Relaxed crystal structures

VBrCl2 (C2/m), relaxed in r2SCAN:
{"group": "C2/m", "cell": {"a": 6.095, "b": 11.032, "c": 6.422, "beta": 105.62}, "sites": [["V", "4g", 0, 0.1662, 0], ["Br", "4i", 0.2219, 0, 0.2368], ["Cl", "8j", 0.2512, 0.3141, 0.2232]]}

LiV2Cl6 (P-31c), relaxed in r2SCAN:
{"group": "P-31c", "cell": {"a": 6.116, "c": 11.043}, "sites": [["V", "2b", 0, 0, 0], ["Li", "2c", "1/3", "2/3", 0.25], ["V", "2d", "2/3", "1/3", 0.25], ["Cl", "12i", 0.3422, 0.0109, 0.1251]]}

VSeCl (I41md), relaxed in r2SCAN:
{"group": "I4_1md", "cell": {"a": 7.162, "c": 10.24}, "sites": [["V", "8b", 0, 0.2224, 0], ["Se", "8b", 0, 0.2418, 0.248], ["Cl", "8b", 0, 0.2244, 0.7544]]}

VSCl (I41md), relaxed in r2SCAN:
{"group": "I4_1md", "cell": {"a": 6.961, "c": 9.972}, "sites": [["V", "8b", 0, 0.2177, 0], ["S", "8b", 0, 0.2499, 0.2419], ["Cl", "8b", 0, 0.2312, 0.7495]]}

LiV2Cl6 (Pnnm), relaxed in r2SCAN:
{"group": "Pnnm", "cell": {"a": 5.677, "b": 5.902, "c": 10.937}, "sites": [["Li", "2a", 0, 0, 0], ["V", "4e", 0, 0, 0.3319], ["Cl", "4g", 0.2851, 0.3301, 0], ["Cl", "8h", 0.2734, 0.32, 0.3309]]}

LiV2Br2Cl4 (Pnn2), relaxed in r2SCAN:
{"group": "Pnn2", "cell": {"a": 5.823, "b": 6.09, "c": 11.118}, "sites": [["Li", "2a", 0, 0, 0], ["V", "2a", 0, 0, 0.3168], ["V", "2a", 0, 0, 0.6472], ["Cl", "4c", 0.2871, 0.3359, 0.9832], ["Br", "4c", 0.2699, 0.3247, 0.3188], ["Cl", "4c", 0.2723, 0.3234, 0.6556]]}

NaV2Br2Cl4 (Pnn2), relaxed in r2SCAN:
{"group": "Pnn2", "cell": {"a": 5.936, "b": 6.218, "c": 11.348}, "sites": [["Na", "2a", 0, 0, 0], ["V", "2a", 0, 0, 0.3193], ["V", "2a", 0, 0, 0.6496], ["Cl", "4c", 0.2907, 0.3473, 0.985], ["Br", "4c", 0.2562, 0.3262, 0.3134], ["Cl", "4c", 0.2568, 0.323, 0.6671]]}

VOCl2 (Imm2), relaxed in r2SCAN:
{"group": "Imm2", "cell": {"a": 3.39, "b": 12.352, "c": 3.76}, "sites": [["V", "2a", 0, 0, 0], ["O", "2a", 0, 0, 0.4289], ["Cl", "4d", 0, 0.3666, 0.4215]]}

LiV2Cl6 (Pnn2), relaxed in r2SCAN:
{"group": "Pnn2", "cell": {"a": 5.761, "b": 6.253, "c": 10.413}, "sites": [["Li", "2a", 0, 0, 0], ["V", "2a", 0, 0, 0.3525], ["V", "2b", 0, 0.5, 0.1736], ["Cl", "4c", 0.2459, 0.3405, 0.0124], ["Cl", "4c", 0.2298, 0.3287, 0.3391], ["Cl", "4c", 0.2747, 0.3293, 0.6819]]}
